Relaxed surfaces of Ba2NiTeO6 (R-3m)

Miller indices refer to the conventional cell with roughly a = 5.8 Å, c = 28.7 Å. A slab's termination, or an adsorbate's site, needn't be the most stable one. Unless it was free, the lattice is the bulk crystal's, which may come from another functional.

A (01-12) slab (16 Ba, 8 Ni, 48 O and 8 Te atoms), relaxed in r2SCAN+U:
80
Lattice="5.8146 0 0 0 10.1292 0 0 0 34.155" pbc="T T F"
O 2.907 0.791 8.206
Ba 0 0.91 8.251
O 1.333 5.872 8.86
O 4.481 5.872 8.86
Ba 2.907 8.274 8.889
O 0 8.45 8.885
Ni 0 4.235 9.184
O 1.455 2.839 9.437
O 4.36 2.839 9.437
Te 2.907 1.634 9.924
Te 0 6.761 9.876
O 1.536 0.367 10.497
O 4.278 0.367 10.497
Ni 0 9.239 10.935
Ba 2.907 5.047 11.016
O 0 5.135 11.005
O 1.328 7.596 11.03
O 4.487 7.596 11.03
O 2.907 2.384 11.702
Ba 0 2.451 12.018
Ba 2.907 9.337 12.72
O 0 9.392 12.939
Ba 0 6.666 13.475
O 1.577 4.213 13.571
O 4.237 4.213 13.571
O 2.907 6.694 13.652
Ni 2.907 2.533 13.755
O 1.365 1.268 14.206
O 4.45 1.268 14.206
Te 2.907 5.058 14.681
Te 0 10.12 14.718
O 1.369 8.852 15.219
O 4.446 8.852 15.219
Ni 2.907 7.579 15.632
O 2.907 3.426 15.726
O 1.577 5.892 15.806
O 4.237 5.892 15.806
Ba 0 3.434 15.897
O 0 0.716 16.497
Ba 2.907 0.797 16.726
Ba 0 7.663 17.428
O 2.907 7.744 17.657
O 1.33 2.568 18.349
O 4.485 2.568 18.349
Ba 2.907 5.026 18.257
O 0 5.035 18.429
Ni 0 0.881 18.523
O 1.539 9.737 18.936
O 4.276 9.737 18.936
Te 2.907 8.47 19.437
Te 0 3.402 19.473
O 1.542 7.192 19.949
O 4.272 7.192 19.949
Ni 0 5.927 20.4
O 0 1.766 20.503
O 1.33 4.247 20.584
O 4.485 4.247 20.584
Ba 2.907 1.794 20.68
O 2.907 9.197 21.215
Ba 0 9.253 21.435
Ba 2.907 6.009 22.137
O 0 6.075 22.452
O 1.58 0.864 23.125
O 4.235 0.864 23.125
O 2.907 3.325 23.15
Ba 0 3.413 23.139
Ni 2.907 9.35 23.22
O 1.371 8.093 23.657
O 4.443 8.093 23.657
Te 0 6.826 24.231
Te 2.907 1.699 24.278
O 1.453 5.621 24.718
O 4.362 5.621 24.718
Ni 2.907 4.225 24.971
O 2.907 0.009 25.27
Ba 0 0.186 25.266
O 1.574 2.588 25.295
O 4.241 2.588 25.295
Ba 2.907 7.55 25.903
O 0 7.67 25.949

A (11-20) slab (16 Ba, 8 Ni, 48 O and 8 Te atoms), relaxed in r2SCAN+U:
80
Lattice="10.0712 0 0 3.3571 9.5567 0 0 0 27.2387" pbc="T T F"
O 7.551 3.496 8.018
O 5.878 6.061 8.018
O 0.772 1.273 8.166
O 12.656 8.284 8.166
Te 6.714 4.778 9.126
Ba 9.881 3.459 9.25
Ba 3.548 6.098 9.25
Te 0 0 9.317
O 5.203 3.556 9.263
O 8.225 6.001 9.263
Ba 3.185 1.418 9.407
Ni 6.82 2.171 9.397
Ni 6.608 7.386 9.397
Ba 10.243 8.139 9.407
O 8.354 0.943 9.496
O 5.074 8.614 9.496
O 7.481 3.652 10.615
O 5.947 5.904 10.615
O 5.706 1.13 10.684
O 2.42 3.603 10.728
O 11.008 5.954 10.728
O 7.723 8.427 10.684
O 0.65 1.161 10.781
O 12.779 8.396 10.781
Te 5.036 0 12.097
O 3.379 1.01 12.103
O 10.199 3.641 12.125
Ba 5.063 3.678 12.123
Te 1.679 4.778 12.077
O 3.23 5.915 12.125
Ba 8.365 5.879 12.123
O 10.05 8.546 12.103
Ba 8.405 1.393 12.22
Ni 1.626 2.09 12.214
Ni 11.802 7.466 12.214
Ba 5.023 8.164 12.22
O 5.754 1.19 13.427
O 2.442 3.597 13.413
O 10.986 5.96 13.413
O 7.674 8.367 13.427
O 0.719 1.19 13.812
O 7.478 3.597 13.825
O 5.95 5.96 13.825
O 12.709 8.367 13.812
Ba 3.369 1.393 15.02
Ni 6.662 2.09 15.025
Ni 6.767 7.466 15.025
Ba 10.059 8.163 15.02
Te 0 0 15.141
O 8.414 1.011 15.136
O 5.163 3.642 15.113
Ba 10.099 3.678 15.118
Ba 3.33 5.879 15.118
O 8.265 5.915 15.113
O 5.014 8.546 15.136
Te 6.714 4.778 15.161
O 5.685 1.161 16.457
O 7.456 3.603 16.51
O 5.972 5.954 16.51
O 7.743 8.396 16.457
O 0.67 1.13 16.554
O 2.446 3.652 16.624
O 10.982 5.904 16.624
O 12.758 8.427 16.554
O 3.318 0.942 17.742
O 10.11 8.615 17.742
Ba 8.221 1.418 17.833
Ni 1.785 2.171 17.841
Ni 11.643 7.386 17.841
Ba 5.207 8.139 17.833
Te 5.036 0 17.921
Ba 4.845 3.46 17.99
O 10.239 3.556 17.975
O 3.19 6.001 17.975
Ba 8.583 6.097 17.99
Te 1.679 4.778 18.113
O 5.808 1.274 19.072
O 7.621 8.283 19.072
O 2.515 3.496 19.221
O 10.913 6.061 19.221

A (02-27) slab (40 Ba, 20 Ni, 120 O and 20 Te atoms), relaxed in r2SCAN+U with the first 80 atoms held:
200
Lattice="11.6292 0 0 2.9073 22.4361 0 0 0 27.055" pbc="T T F"
Ni 5.815 4.648 12.05
Ni 11.629 4.648 12.05
O 2.907 17.672 12.006
O 8.722 17.672 12.006
Ba 5.815 17.603 12.133
Ba 11.629 17.603 12.133
O 1.329 6.341 12.19
O 4.486 6.341 12.19
O 7.144 6.341 12.19
O 10.3 6.341 12.19
O 5.815 14.658 12.163
O 11.629 14.658 12.163
O 1.549 3.353 12.304
O 4.266 3.353 12.304
O 7.364 3.353 12.304
O 10.08 3.353 12.304
Te 2.907 1.988 12.385
Te 8.722 1.988 12.385
Ba 5.815 11.565 12.362
Ba 11.629 11.565 12.362
Ba 2.907 14.847 12.409
Ba 8.722 14.847 12.409
O 1.549 0.623 12.466
O 4.266 0.623 12.466
O 7.364 0.623 12.466
O 10.08 0.623 12.466
Ba 2.907 8.809 12.637
Ba 8.722 8.809 12.637
O 2.907 11.754 12.607
O 8.722 11.754 12.607
O 4.236 20.072 12.58
O 7.393 20.072 12.58
O 10.051 20.072 12.58
O 13.208 20.072 12.58
Ni 2.907 21.764 12.72
Ni 8.722 21.764 12.72
O 5.815 8.74 12.764
O 11.629 8.74 12.764
Te 5.815 6.938 13.458
Te 11.629 6.938 13.458
O 5.815 5.135 14.151
O 11.629 5.135 14.151
Ni 5.815 14.548 14.195
Ni 11.629 14.548 14.195
O 2.907 2.121 14.308
O 8.722 2.121 14.308
Ba 2.907 5.067 14.278
Ba 8.722 5.067 14.278
O 4.486 16.24 14.335
O 7.144 16.24 14.335
O 10.3 16.24 14.335
O 12.958 16.24 14.335
O 4.266 13.253 14.449
O 7.364 13.253 14.449
O 10.08 13.253 14.449
O 13.178 13.253 14.449
Te 2.907 11.888 14.53
Te 8.722 11.888 14.53
Ba 5.815 21.465 14.506
Ba 11.629 21.465 14.506
Ba 5.815 2.31 14.553
Ba 11.629 2.31 14.553
O 1.549 10.522 14.611
O 4.266 10.522 14.611
O 7.364 10.522 14.611
O 10.08 10.522 14.611
O 1.329 7.535 14.725
O 4.486 7.535 14.725
O 7.144 7.535 14.725
O 10.3 7.535 14.725
Ba 2.907 18.708 14.782
Ba 8.722 18.708 14.782
O 2.907 21.654 14.752
O 8.722 21.654 14.752
Ni 5.815 9.228 14.865
Ni 11.629 9.228 14.865
O 5.815 18.64 14.909
O 11.629 18.64 14.909
Te 5.815 16.837 15.602
Te 11.629 16.837 15.602
O 1.434 9.031 8.018
O 4.378 9.022 8.008
O 7.249 9.031 8.019
O 10.193 9.022 8.008
Ba 5.816 11.236 8.443
Ba 11.63 11.236 8.443
Ba 2.907 14.062 8.435
O 5.806 14.097 8.356
Ba 8.721 14.062 8.435
O 11.621 14.097 8.356
O 2.911 11.384 8.551
O 8.726 11.384 8.551
Te 2.912 9.423 9.075
Te 8.726 9.423 9.075
Ba 5.813 7.705 9.878
Ba 11.628 7.705 9.878
O 2.903 7.704 9.968
O 8.717 7.704 9.968
O 5.813 4.551 10.122
O 11.628 4.551 10.122
O 4.359 15.75 10.11
O 7.271 15.745 10.103
O 10.174 15.75 10.11
O 13.086 15.745 10.103
Ni 2.905 17.172 10.053
Ni 8.72 17.172 10.053
O 4.252 18.851 10.093
O 7.375 18.851 10.094
O 10.066 18.851 10.093
O 13.19 18.851 10.094
Te 5.812 14.457 10.224
Te 11.627 14.457 10.224
Ba 5.814 1.929 10.426
Ba 11.629 1.929 10.426
Ba 2.907 5.05 10.391
Ba 8.722 5.05 10.391
O 2.907 1.851 10.462
O 8.722 1.851 10.462
O 1.624 10.129 10.476
O 4.205 10.113 10.472
O 7.438 10.129 10.476
O 10.02 10.113 10.472
O 4.429 13.09 10.464
O 7.187 13.086 10.456
O 10.244 13.09 10.464
O 13.001 13.086 10.456
Ni 2.91 11.709 10.581
Ni 8.724 11.709 10.581
Ba 5.814 21.223 10.582
Ba 11.629 21.223 10.582
O 2.907 21.356 10.647
O 8.722 21.356 10.647
Te 2.907 19.504 11.257
Te 8.722 19.504 11.257
Ni 2.908 2.064 16.31
Ni 8.723 2.064 16.31
O 5.815 14.978 16.258
O 11.63 14.978 16.258
Ba 2.909 15.186 16.354
Ba 8.723 15.186 16.354
O 1.364 0.777 16.514
O 4.449 0.776 16.51
O 7.179 0.777 16.514
O 10.264 0.776 16.51
O 1.58 3.693 16.529
O 4.235 3.694 16.533
O 7.395 3.693 16.529
O 10.05 3.694 16.533
Ba 2.902 8.739 16.493
Ba 8.716 8.739 16.493
O 2.912 12.153 16.536
Ba 5.824 12.16 16.534
O 8.727 12.153 16.536
Ba 11.638 12.16 16.534
Te 2.907 21.828 16.694
Te 8.722 21.828 16.694
O 5.722 9.291 16.845
O 11.536 9.291 16.845
O 4.477 17.471 16.803
O 7.153 17.471 16.802
O 10.292 17.471 16.803
O 12.968 17.471 16.802
O 4.366 20.55 16.831
O 10.18 20.55 16.831
O 7.262 20.55 16.834
O 13.076 20.55 16.834
Ni 5.815 19.114 16.871
Ni 11.63 19.114 16.871
O 2.908 6.087 17.031
Ba 5.807 6.125 17.037
O 8.722 6.087 17.031
Ba 11.622 6.126 17.037
Te 2.905 4.282 17.838
Te 8.72 4.282 17.838
Ni 2.963 11.366 18.284
Ni 8.777 11.366 18.284
O 2.91 2.428 18.466
O 8.724 2.428 18.466
Ba 5.814 2.538 18.488
Ba 11.629 2.538 18.488
Ba 5.814 22.146 18.505
Ba 11.629 22.146 18.505
O 7.125 10.769 18.649
O 12.94 10.769 18.649
O 2.906 22.198 18.576
O 8.721 22.198 18.576
O 1.393 7.952 18.684
O 7.208 7.952 18.684
Te 5.814 9.296 18.728
Te 11.628 9.296 18.728
O 4.366 8.012 18.792
O 10.18 8.012 18.792
O 4.605 10.874 18.805
O 10.419 10.874 18.805
O 1.569 4.956 18.998
O 4.236 4.97 19
O 7.384 4.956 18.998
O 10.05 4.97 19
Ni 2.904 6.657 19.02
Ni 8.719 6.657 19.02

A (01-15) slab (24 Ba, 12 Ni, 72 O and 12 Te atoms, net moment 1 μB), relaxed in r2SCAN+U with the first 50 atoms held:
120
Lattice="11.6292 0 0 -2.9073 12.7188 0 0 0 27.1829" pbc="T T F"
Ni 2.907 2.822 11.716
Ni 8.722 2.822 11.716
O 1.358 4.141 11.684
O 4.456 4.141 11.684
O 7.173 4.141 11.684
O 10.271 4.141 11.684
Te 0 5.501 11.834
Te 5.815 5.501 11.834
O -1.358 6.86 11.984
O 1.358 6.86 11.984
O 4.456 6.86 11.984
O 7.173 6.86 11.984
Ni 2.907 8.179 11.952
Ni 8.722 8.179 11.952
O -1.578 9.824 12.375
O 1.578 9.824 12.375
O 4.236 9.824 12.375
O 7.393 9.824 12.375
Ba 0 12.181 13.233
Ba 5.815 12.181 13.233
O 2.907 12.092 13.346
O 8.722 12.092 13.346
Ba 0 2.226 13.426
Ba 5.815 2.226 13.426
O 2.907 2.371 13.7
O 8.722 2.371 13.7
Te 2.907 10.199 13.726
Te 8.722 10.199 13.726
O 0 5.308 13.752
O 5.815 5.308 13.752
Ba 2.907 5.453 14.025
Ba 8.722 5.453 14.025
O 2.907 8.305 14.105
O 8.722 8.305 14.105
Ba 0 8.216 14.218
Ba 5.815 8.216 14.218
O -1.578 10.573 15.076
O 1.578 10.573 15.076
O 4.236 10.573 15.076
O 7.393 10.573 15.076
O 1.549 0.818 15.467
O 4.266 0.818 15.467
O 7.364 0.818 15.467
O 10.08 0.818 15.467
Ni 2.907 12.218 15.499
Ni 8.722 12.218 15.499
Te 2.907 2.178 15.617
Te 8.722 2.178 15.617
Ni 0 4.856 15.736
Ni 5.815 4.856 15.736
O 4.102 7.115 7.988
O 7.531 7.11 7.981
Te 2.931 8.875 8.046
Te 8.698 8.875 8.046
Ni 5.816 6.598 8.169
Ni 5.814 11.443 8.348
O 4.354 10.047 8.427
O 7.274 10.045 8.43
O -1.493 10.16 8.442
O 1.491 10.161 8.441
Ni -0.002 11.449 8.364
O 1.557 0.442 8.644
O 4.256 0.442 8.644
O 7.386 0.372 8.634
O 10.056 0.369 8.631
Ba 0.003 2.695 9.494
Ba 5.812 2.656 9.465
O 2.905 2.816 9.568
O 8.724 2.778 9.555
Ba 2.873 5.583 9.829
Ba 8.756 5.584 9.826
Te 2.905 0.893 9.888
Te 8.724 0.859 9.889
O 5.818 5.562 9.857
O -0.002 5.657 9.912
O 8.895 8.345 9.892
O 2.734 8.354 9.894
Ba 2.873 11.625 10.349
Ba 8.755 11.632 10.349
Ba 0 8.857 10.357
Ba 5.814 8.886 10.417
O 0 11.725 10.423
O 5.813 11.671 10.402
O 7.393 1.246 11.271
O 10.053 1.244 11.271
O 1.573 1.271 11.28
O 4.241 1.271 11.277
O 1.523 3.523 15.737
O 4.279 3.515 15.742
O 7.348 3.512 15.738
O 10.106 3.522 15.739
O 4.507 6.465 16.11
O 7.125 6.464 16.109
O -1.342 6.489 16.192
O 1.342 6.488 16.191
O 5.816 8.777 17.005
O 0.002 8.765 17.137
Ba 2.978 8.84 17.101
Ba 8.654 8.84 17.1
Ba 5.823 11.587 17.068
Ba -0.006 11.611 17.178
O 2.983 11.982 17.383
O 8.652 11.995 17.392
O 2.907 1.988 17.533
Ba 5.817 1.963 17.547
O 8.721 1.987 17.532
Te 0.001 6.823 17.541
Ba -0.003 1.941 17.556
Te 5.816 6.916 17.58
O 5.817 4.904 17.821
O -0.002 4.931 17.885
Ba 3.021 4.994 17.926
Ba 8.611 4.998 17.927
O 4.329 7.141 18.694
O 7.304 7.142 18.693
O -1.289 7.366 18.873
O 1.295 7.361 18.871
Ni 0.006 8.752 19.233
O -0.691 10.42 19.623
O 0.718 10.415 19.616
